Relaxed structures from a DFT study of Al on Si's site at the antiphase boundary on (110) in SiC (F-43m)

They can include metastable forms and reference structures, such as a clean host or a free molecule. Learned potentials proposed many of the starting structures, and made any amorphous part.

A guest at one site (AlC176Si175, charge -1), relaxed in r2SCAN:
352
Lattice="6.1609 -8.7129 0 6.1609 8.7129 0 0 0 34.0665" pbc="T T T"
Si 4.624 -6.311 0.672
Al 7.701 -6.327 0.671
C 6.09 -5.187 0.679
Si 1.54 -1.963 0.671
Si 4.614 -1.967 0.671
Si 7.701 -1.974 0.671
Si 10.788 -1.967 0.671
C 3.079 -0.878 0.678
C 6.161 -0.882 0.678
C 9.242 -0.882 0.678
Si 4.618 2.402 0.672
Si 7.701 2.389 0.672
C 3.151 3.526 0.679
C 6.173 3.475 0.678
C 9.23 3.475 0.678
C 6.162 7.835 0.678
Si 6.173 -8.502 2.233
Si 3.08 -4.142 2.219
Si 6.15 -4.146 2.208
Si 9.252 -4.147 2.208
C 7.701 -3.06 2.206
C 4.613 -3.046 2.216
Si 3.068 0.211 2.233
Si 6.157 0.211 2.22
Si 9.246 0.211 2.22
C 4.62 1.297 2.206
C 7.701 1.296 2.206
C 10.783 1.297 2.206
Si 6.161 4.571 2.219
C 4.628 5.667 2.216
C 7.701 5.658 2.209
C 1.54 1.246 2.279
Si 4.625 -6.327 3.733
Si 7.701 -6.344 3.738
Si 1.54 -1.968 3.742
Si 4.618 -1.97 3.743
Si 7.701 -1.974 3.733
Si 10.784 -1.97 3.743
Si 4.617 2.386 3.733
Si 7.701 2.387 3.734
C 6.162 -5.241 3.776
C 3.087 -0.892 3.791
C 6.161 -0.885 3.778
C 9.241 -0.885 3.778
C 3.079 3.471 3.776
C 6.161 3.473 3.776
C 9.242 3.472 3.776
C 6.155 7.821 3.791
Si 6.163 -8.501 5.328
Si 3.082 -4.146 5.324
Si 6.163 -4.15 5.321
Si 9.24 -4.15 5.321
C 4.624 -3.067 5.259
C 7.701 -3.064 5.255
Si 3.078 0.212 5.328
Si 6.16 0.212 5.322
Si 9.242 0.212 5.322
C 1.54 1.297 5.278
C 4.621 1.294 5.256
C 7.701 1.295 5.254
C 10.782 1.294 5.256
Si 6.16 4.567 5.324
C 4.618 5.646 5.259
C 7.701 5.647 5.258
Si 4.622 -6.338 6.774
Si 7.701 -6.338 6.786
Si 1.54 -1.982 6.776
Si 4.621 -1.983 6.775
Si 7.701 -1.983 6.772
Si 10.781 -1.983 6.775
Si 4.619 2.374 6.774
Si 7.701 2.375 6.774
C 6.162 -5.246 6.914
C 3.081 -0.89 6.914
C 6.161 -0.889 6.91
C 9.241 -0.889 6.91
C 3.08 3.467 6.914
C 6.161 3.466 6.911
C 9.242 3.466 6.911
C 6.16 7.822 6.914
C 6.161 -4.557 8.399
C 3.08 -0.203 8.4
C 6.161 -0.202 8.397
C 9.241 -0.202 8.397
C 3.08 4.155 8.399
C 6.161 4.155 8.397
C 9.242 4.155 8.397
C 6.161 8.51 8.4
Si 4.621 -3.463 8.523
Si 7.701 -3.463 8.522
Si 1.54 0.894 8.528
Si 4.62 0.893 8.522
Si 7.701 0.893 8.521
Si 10.782 0.893 8.522
Si 4.62 5.25 8.523
Si 7.701 5.249 8.522
Si 6.161 -5.657 9.974
Si 3.08 -1.301 9.974
Si 6.161 -1.301 9.972
Si 9.241 -1.301 9.972
Si 3.08 3.056 9.974
Si 6.161 3.056 9.972
Si 9.242 3.055 9.972
Si 6.161 7.412 9.974
C 4.62 -2.383 10.053
C 7.701 -2.382 10.052
C 1.54 1.974 10.057
C 4.621 1.974 10.052
C 7.701 1.974 10.051
C 10.782 1.974 10.052
C 4.621 6.33 10.053
C 7.701 6.33 10.052
C 6.161 -4.561 11.53
C 3.08 -0.205 11.531
C 6.161 -0.205 11.529
C 9.241 -0.205 11.529
C 3.08 4.152 11.53
C 6.161 4.152 11.529
C 9.241 4.151 11.529
C 6.161 8.508 11.53
Si 4.621 -3.474 11.562
Si 7.701 -3.474 11.561
Si 1.54 0.882 11.564
Si 4.62 0.883 11.561
Si 7.701 0.883 11.56
Si 10.782 0.883 11.561
Si 4.621 5.239 11.561
Si 7.701 5.239 11.561
Si 6.161 -5.653 13.079
C 4.621 -2.385 13.098
C 7.701 -2.385 13.098
Si 3.08 -1.297 13.079
Si 6.161 -1.297 13.078
Si 9.241 -1.297 13.078
C 1.54 1.971 13.1
C 4.621 1.971 13.098
C 7.701 1.971 13.097
C 10.782 1.971 13.098
Si 3.08 3.059 13.079
Si 6.161 3.059 13.078
Si 9.241 3.059 13.078
C 4.621 6.328 13.098
C 7.701 6.327 13.098
Si 6.161 7.416 13.079
C 6.161 -4.562 14.625
Si 4.621 -3.473 14.63
Si 7.701 -3.473 14.629
C 3.08 -0.206 14.625
C 6.161 -0.206 14.624
C 9.241 -0.206 14.625
Si 1.54 0.884 14.63
Si 4.621 0.884 14.629
Si 7.701 0.884 14.629
Si 10.782 0.884 14.629
C 3.08 4.15 14.625
C 6.161 4.15 14.625
C 9.241 4.15 14.625
Si 4.621 5.24 14.63
Si 7.701 5.24 14.629
C 6.161 8.507 14.625
Si 6.161 -5.652 16.167
C 4.621 -2.385 16.168
C 7.701 -2.385 16.168
Si 3.08 -1.296 16.167
Si 6.161 -1.296 16.167
Si 9.241 -1.296 16.167
C 1.54 1.971 16.169
C 4.621 1.971 16.168
C 7.701 1.971 16.168
C 10.782 1.971 16.168
Si 3.08 3.06 16.167
Si 6.161 3.06 16.167
Si 9.241 3.06 16.167
C 4.621 6.328 16.168
C 7.701 6.328 16.168
Si 6.161 7.417 16.167
C 6.161 -4.563 17.712
Si 4.621 -3.473 17.705
Si 7.701 -3.473 17.705
C 3.08 -0.206 17.712
C 6.161 -0.206 17.712
C 9.241 -0.206 17.712
Si 1.54 0.884 17.705
Si 4.621 0.884 17.705
Si 7.701 0.884 17.705
Si 10.782 0.884 17.705
C 3.08 4.15 17.712
C 6.161 4.15 17.712
C 9.241 4.15 17.712
Si 4.621 5.24 17.705
Si 7.701 5.24 17.705
C 6.161 8.507 17.712
C 4.621 -2.385 19.238
C 7.701 -2.385 19.238
C 1.54 1.971 19.238
C 4.621 1.971 19.238
C 7.701 1.971 19.238
C 10.782 1.971 19.238
C 4.621 6.328 19.238
C 7.701 6.327 19.238
Si 6.161 -5.654 19.256
Si 3.08 -1.297 19.256
Si 6.161 -1.297 19.256
Si 9.241 -1.297 19.256
Si 3.08 3.059 19.256
Si 6.161 3.059 19.256
Si 9.241 3.059 19.256
Si 6.161 7.416 19.256
C 6.161 -4.561 20.806
Si 4.621 -3.474 20.773
Si 7.701 -3.474 20.773
C 3.08 -0.205 20.806
C 6.161 -0.205 20.807
C 9.241 -0.205 20.807
Si 1.54 0.882 20.772
Si 4.621 0.882 20.773
Si 7.701 0.882 20.773
Si 10.782 0.882 20.773
C 3.08 4.152 20.806
C 6.161 4.151 20.807
C 9.241 4.151 20.807
Si 4.621 5.239 20.773
Si 7.701 5.239 20.773
C 6.161 8.508 20.806
C 4.621 -2.383 22.284
C 7.701 -2.383 22.284
C 1.54 1.974 22.282
C 4.621 1.974 22.284
C 7.701 1.973 22.284
C 10.782 1.974 22.284
C 4.621 6.33 22.284
C 7.701 6.33 22.284
Si 6.161 -5.657 22.361
Si 3.08 -1.301 22.361
Si 6.161 -1.301 22.362
Si 9.242 -1.301 22.361
Si 3.08 3.055 22.361
Si 6.161 3.055 22.361
Si 9.241 3.055 22.362
Si 6.161 7.412 22.361
Si 4.621 -3.464 23.812
Si 7.701 -3.464 23.812
Si 1.54 0.893 23.81
Si 4.62 0.893 23.812
Si 7.701 0.892 23.813
Si 10.782 0.893 23.812
Si 4.62 5.249 23.812
Si 7.701 5.249 23.812
C 6.161 -4.558 23.937
C 3.08 -0.202 23.937
C 6.161 -0.202 23.939
C 9.241 -0.202 23.938
C 3.08 4.155 23.937
C 6.161 4.154 23.938
C 9.241 4.154 23.938
C 6.161 8.511 23.937
C 6.161 -5.246 25.423
C 3.081 -0.89 25.423
C 6.161 -0.89 25.425
C 9.241 -0.89 25.425
C 3.08 3.467 25.423
C 6.161 3.466 25.424
C 9.241 3.466 25.425
C 6.161 7.822 25.423
Si 4.621 -6.339 25.559
Si 7.701 -6.339 25.555
Si 1.54 -1.983 25.559
Si 4.621 -1.983 25.559
Si 7.701 -1.983 25.56
Si 10.781 -1.983 25.559
Si 4.62 2.373 25.559
Si 7.701 2.373 25.56
Si 6.161 -8.503 27.008
Si 3.081 -4.147 27.01
Si 6.161 -4.146 27.01
Si 9.241 -4.146 27.01
Si 3.08 0.209 27.008
Si 6.161 0.21 27.011
Si 9.242 0.21 27.011
Si 6.161 4.566 27.01
C 4.621 -3.064 27.078
C 7.701 -3.064 27.079
C 1.54 1.292 27.07
C 4.62 1.292 27.079
C 7.701 1.292 27.08
C 10.782 1.292 27.079
C 4.62 5.648 27.078
C 7.701 5.648 27.078
Si 4.622 -6.329 28.599
Si 7.701 -6.331 28.59
C 6.162 -5.243 28.554
Si 1.54 -1.973 28.597
Si 4.621 -1.974 28.598
Si 7.701 -1.974 28.6
Si 10.781 -1.974 28.598
C 3.081 -0.887 28.552
C 6.161 -0.886 28.557
C 9.241 -0.886 28.557
Si 4.619 2.384 28.599
Si 7.701 2.384 28.599
C 3.08 3.47 28.554
C 6.161 3.47 28.556
C 9.242 3.47 28.556
C 6.16 7.826 28.552
Si 6.164 -8.504 30.112
Si 6.163 -4.153 30.118
Si 9.24 -4.153 30.119
Si 3.082 -4.149 30.116
C 4.624 -3.065 30.122
C 7.701 -3.062 30.127
Si 3.078 0.209 30.112
Si 6.16 0.209 30.117
Si 9.242 0.208 30.117
C 1.54 1.298 30.105
C 4.621 1.296 30.126
C 7.701 1.297 30.127
C 10.782 1.296 30.126
Si 6.16 4.564 30.116
C 4.618 5.648 30.122
C 7.701 5.65 30.124
C 3.087 -0.89 31.641
C 6.154 7.823 31.641
Si 4.625 -6.328 31.669
Si 7.701 -6.344 31.665
C 6.162 -5.239 31.655
Si 1.54 -1.969 31.661
Si 4.619 -1.971 31.66
Si 7.701 -1.975 31.67
Si 10.784 -1.971 31.66
C 6.162 -0.883 31.654
C 9.241 -0.883 31.653
Si 4.617 2.385 31.669
Si 7.701 2.386 31.668
C 3.08 3.473 31.655
C 6.161 3.474 31.655
C 9.242 3.474 31.655
C 1.54 1.246 33.126
Si 6.173 -8.503 33.19
Si 3.08 -4.143 33.204
Si 6.15 -4.148 33.215
Si 9.252 -4.148 33.215
C 7.701 -3.061 33.2
C 4.614 -3.047 33.191
Si 3.068 0.21 33.19
Si 6.157 0.21 33.203
Si 9.246 0.21 33.203
C 4.62 1.297 33.2
C 7.701 1.296 33.2
C 10.783 1.297 33.2
Si 6.161 4.57 33.204
C 4.627 5.666 33.191
C 7.701 5.658 33.198

A guest at one site (AlC176Si175, charge -1), relaxed in r2SCAN:
352
Lattice="6.1609 -8.7129 0 6.1609 8.7129 0 0 0 34.0665" pbc="T T T"
Si 4.621 -6.329 0.672
Si 7.701 -6.329 0.672
C 6.161 -5.239 0.678
Si 1.54 -1.973 0.672
Si 4.621 -1.973 0.672
Si 7.701 -1.973 0.672
Si 10.782 -1.973 0.672
C 3.081 -0.883 0.678
C 6.161 -0.883 0.678
C 9.242 -0.883 0.678
Si 4.621 2.384 0.672
Si 7.701 2.384 0.672
C 3.081 3.474 0.678
C 6.161 3.474 0.678
C 9.242 3.474 0.678
C 6.161 7.83 0.678
Si 6.161 -8.505 2.224
Si 3.081 -4.148 2.224
Si 6.161 -4.148 2.223
Si 9.241 -4.148 2.224
C 4.621 -3.06 2.204
C 7.701 -3.06 2.204
Si 3.081 0.208 2.223
Si 6.161 0.208 2.223
Si 9.242 0.208 2.223
C 1.54 1.296 2.205
C 4.621 1.296 2.205
C 7.701 1.296 2.205
C 10.782 1.296 2.205
Si 6.161 4.565 2.224
C 4.621 5.653 2.205
C 7.701 5.653 2.205
Si 4.621 -6.328 3.74
Si 7.701 -6.328 3.74
Si 1.54 -1.972 3.741
Si 4.621 -1.971 3.74
Si 7.701 -1.971 3.74
Si 10.782 -1.972 3.741
Si 4.621 2.385 3.741
Si 7.701 2.385 3.741
C 6.161 -5.241 3.772
C 3.081 -0.884 3.773
C 6.161 -0.884 3.773
C 9.242 -0.884 3.773
C 3.081 3.472 3.773
C 6.161 3.472 3.774
C 9.242 3.472 3.773
C 6.161 7.828 3.773
C 4.621 -3.063 5.249
C 7.701 -3.062 5.249
C 1.541 1.293 5.25
C 10.782 1.293 5.25
Si 6.161 -8.501 5.329
Si 3.081 -4.144 5.329
Si 6.161 -4.145 5.326
Si 9.241 -4.144 5.329
Si 3.081 0.212 5.328
Si 6.161 0.212 5.329
Si 9.242 0.212 5.328
C 4.621 1.294 5.251
C 7.701 1.294 5.251
Si 6.161 4.568 5.329
C 4.621 5.65 5.251
C 7.701 5.65 5.251
Si 4.621 -6.338 6.778
Si 7.701 -6.338 6.778
Si 1.54 -1.982 6.78
Si 4.621 -1.982 6.778
Si 7.702 -1.982 6.779
Si 10.782 -1.982 6.78
Si 4.621 2.375 6.78
Si 7.702 2.375 6.78
C 6.161 -5.243 6.899
C 3.081 -0.887 6.904
C 6.161 -0.887 6.904
C 9.242 -0.887 6.904
C 3.08 3.469 6.904
C 6.161 3.469 6.905
C 9.242 3.469 6.905
C 6.161 7.826 6.905
C 6.161 -4.556 8.383
C 3.08 -0.199 8.39
C 6.161 -0.198 8.39
C 9.242 -0.199 8.39
C 3.081 4.157 8.391
C 6.161 4.158 8.392
C 9.242 4.157 8.391
C 6.161 8.513 8.391
Si 4.621 -3.463 8.524
Si 7.701 -3.463 8.524
Si 1.54 0.894 8.526
Si 4.62 0.894 8.527
Si 7.702 0.894 8.527
Si 10.782 0.894 8.526
Si 4.621 5.25 8.528
Si 7.701 5.25 8.528
Si 6.161 -5.654 9.969
C 4.62 -2.38 10.042
C 7.702 -2.38 10.042
Si 3.08 -1.298 9.977
Si 6.161 -1.299 9.976
Si 9.242 -1.298 9.977
C 1.54 1.975 10.043
C 4.621 1.976 10.046
C 7.702 1.976 10.046
C 10.783 1.975 10.043
Si 3.08 3.057 9.978
Si 6.161 3.057 9.978
Si 9.243 3.057 9.978
C 4.621 6.331 10.047
C 7.701 6.331 10.047
Si 6.161 7.414 9.98
C 6.161 -4.562 11.503
C 3.078 -0.2 11.52
C 6.161 -0.201 11.521
C 9.245 -0.2 11.52
C 3.081 4.153 11.523
C 6.161 4.152 11.525
C 9.242 4.153 11.523
C 6.161 8.51 11.524
Si 4.624 -3.474 11.561
Si 7.699 -3.474 11.561
Si 1.539 0.888 11.568
Si 4.62 0.884 11.565
Si 7.703 0.884 11.565
Si 10.784 0.888 11.568
Si 4.62 5.239 11.567
Si 7.702 5.239 11.567
Si 6.161 -5.639 13.081
C 4.614 -2.377 13.081
C 7.708 -2.377 13.081
Si 3.083 -1.298 13.076
Si 6.161 -1.301 13.078
Si 9.24 -1.298 13.076
C 1.54 1.971 13.094
C 4.621 1.971 13.095
C 7.702 1.971 13.095
C 10.783 1.971 13.094
Si 3.077 3.058 13.086
Si 6.161 3.058 13.084
Si 9.246 3.058 13.086
C 4.622 6.328 13.093
C 7.701 6.328 13.093
Si 6.161 7.418 13.086
C 6.161 -4.514 14.547
Si 4.634 -3.476 14.619
Si 7.689 -3.476 14.619
C 3.088 -0.219 14.613
C 6.161 -0.211 14.621
C 9.235 -0.219 14.613
Si 1.551 0.882 14.644
Si 4.621 0.878 14.633
Si 7.701 0.878 14.633
Si 10.771 0.882 14.644
C 3.08 4.15 14.623
C 9.243 4.15 14.623
C 6.161 4.151 14.623
Si 4.617 5.237 14.632
Si 7.706 5.237 14.632
C 6.161 8.507 14.623
Al 6.161 -5.653 16.168
C 4.623 -2.391 16.168
C 7.7 -2.391 16.168
Si 3.087 -1.302 16.168
Si 6.161 -1.306 16.168
Si 9.236 -1.302 16.168
C 1.611 1.92 16.168
C 10.712 1.92 16.168
C 4.633 1.97 16.168
C 7.69 1.97 16.168
Si 3.078 3.042 16.168
Si 9.245 3.042 16.168
Si 6.161 3.055 16.168
C 4.621 6.327 16.168
C 7.702 6.327 16.168
Si 6.161 7.419 16.168
Si 4.634 -3.476 17.717
Si 7.689 -3.476 17.717
C 3.088 -0.219 17.723
C 6.161 -0.211 17.715
C 9.235 -0.219 17.723
Si 1.551 0.883 17.692
Si 4.621 0.878 17.702
Si 7.701 0.878 17.702
Si 10.771 0.883 17.692
C 3.08 4.15 17.713
C 9.243 4.15 17.713
C 6.161 4.151 17.713
Si 4.617 5.237 17.703
Si 7.706 5.237 17.703
C 6.161 8.507 17.713
C 6.161 -4.513 17.789
C 1.54 1.971 19.242
C 4.621 1.971 19.241
C 7.702 1.971 19.241
C 10.783 1.971 19.241
C 4.622 6.328 19.243
C 7.701 6.328 19.243
Si 6.161 7.418 19.25
Si 6.161 -5.639 19.255
C 4.614 -2.377 19.255
C 7.708 -2.377 19.255
Si 3.083 -1.298 19.26
Si 6.161 -1.301 19.258
Si 9.24 -1.298 19.26
Si 3.077 3.058 19.25
Si 6.161 3.058 19.251
Si 9.246 3.058 19.25
C 6.161 -4.562 20.833
Si 4.624 -3.473 20.775
Si 7.699 -3.473 20.775
C 3.078 -0.2 20.816
C 6.161 -0.201 20.815
C 9.245 -0.2 20.816
Si 1.539 0.888 20.768
Si 4.62 0.884 20.77
Si 7.703 0.884 20.77
Si 10.784 0.888 20.768
C 3.081 4.153 20.813
C 6.161 4.152 20.811
C 9.242 4.153 20.812
Si 4.62 5.239 20.769
Si 7.702 5.239 20.769
C 6.161 8.51 20.812
C 4.62 -2.38 22.294
C 7.702 -2.38 22.294
C 1.54 1.975 22.293
C 4.621 1.976 22.29
C 7.702 1.976 22.29
C 10.783 1.975 22.292
C 4.621 6.331 22.289
C 7.701 6.331 22.289
Si 6.161 -5.654 22.367
Si 3.08 -1.298 22.359
Si 6.161 -1.299 22.36
Si 9.242 -1.298 22.359
Si 3.08 3.057 22.358
Si 6.161 3.057 22.357
Si 9.243 3.057 22.358
Si 6.161 7.414 22.356
Si 4.621 -3.462 23.812
Si 7.701 -3.462 23.812
Si 1.54 0.894 23.809
Si 4.62 0.894 23.809
Si 7.702 0.894 23.809
Si 10.782 0.894 23.809
Si 4.621 5.251 23.808
Si 7.702 5.251 23.808
C 3.08 -0.199 23.946
C 6.161 -0.198 23.946
C 9.242 -0.199 23.946
C 3.081 4.158 23.945
C 6.161 4.158 23.944
C 9.242 4.158 23.945
C 6.161 8.514 23.945
C 6.161 -4.556 23.953
C 6.161 -5.243 25.437
C 3.081 -0.887 25.432
C 6.161 -0.887 25.432
C 9.242 -0.887 25.432
C 3.08 3.47 25.431
C 6.161 3.47 25.43
C 9.242 3.47 25.431
C 6.161 7.826 25.431
Si 4.621 -6.338 25.558
Si 7.701 -6.338 25.558
Si 1.54 -1.981 25.556
Si 4.621 -1.982 25.557
Si 7.702 -1.982 25.557
Si 10.782 -1.982 25.556
Si 4.621 2.375 25.556
Si 7.702 2.375 25.556
Si 6.161 -8.501 27.007
Si 3.081 -4.144 27.007
Si 6.161 -4.144 27.01
Si 9.241 -4.144 27.007
Si 3.081 0.212 27.008
Si 6.161 0.212 27.007
Si 9.242 0.212 27.008
Si 6.161 4.568 27.007
C 4.621 -3.062 27.087
C 7.701 -3.062 27.087
C 1.54 1.294 27.086
C 4.621 1.294 27.085
C 7.701 1.294 27.085
C 10.782 1.294 27.086
C 4.621 5.65 27.085
C 7.701 5.65 27.085
Si 4.621 -6.328 28.596
Si 7.701 -6.328 28.596
C 6.161 -5.241 28.564
Si 1.54 -1.971 28.595
Si 4.621 -1.971 28.596
Si 7.701 -1.971 28.596
Si 10.782 -1.971 28.595
C 3.081 -0.884 28.563
C 6.161 -0.884 28.563
C 9.242 -0.884 28.563
Si 4.621 2.385 28.595
Si 7.701 2.385 28.595
C 3.081 3.472 28.563
C 6.161 3.472 28.562
C 9.242 3.472 28.563
C 6.161 7.829 28.563
Si 6.161 -8.505 30.112
Si 3.081 -4.148 30.112
Si 6.161 -4.148 30.113
Si 9.241 -4.148 30.113
C 4.621 -3.06 30.132
C 7.701 -3.06 30.132
Si 3.081 0.208 30.113
Si 6.161 0.208 30.113
Si 9.242 0.208 30.113
C 1.54 1.296 30.131
C 4.621 1.296 30.131
C 7.701 1.296 30.131
C 10.782 1.296 30.131
Si 6.161 4.565 30.112
C 4.621 5.653 30.131
C 7.701 5.653 30.131
Si 4.621 -6.329 31.664
Si 7.701 -6.329 31.664
C 6.161 -5.239 31.658
Si 1.54 -1.973 31.664
Si 4.621 -1.973 31.664
Si 7.701 -1.973 31.664
Si 10.782 -1.973 31.664
C 3.081 -0.883 31.658
C 6.161 -0.883 31.658
C 9.242 -0.883 31.658
Si 4.621 2.384 31.664
Si 7.701 2.384 31.664
C 3.081 3.474 31.658
C 6.161 3.474 31.658
C 9.242 3.474 31.658
C 6.161 7.83 31.658
Si 6.161 -8.506 33.201
Si 3.081 -4.149 33.201
Si 6.161 -4.149 33.201
Si 9.242 -4.149 33.201
C 4.621 -3.06 33.201
C 7.701 -3.06 33.201
Si 3.081 0.207 33.201
Si 6.161 0.207 33.201
Si 9.242 0.207 33.201
C 1.54 1.296 33.201
C 4.621 1.296 33.201
C 7.701 1.296 33.201
C 10.782 1.296 33.201
Si 6.161 4.563 33.201
C 4.621 5.652 33.201
C 7.701 5.652 33.201
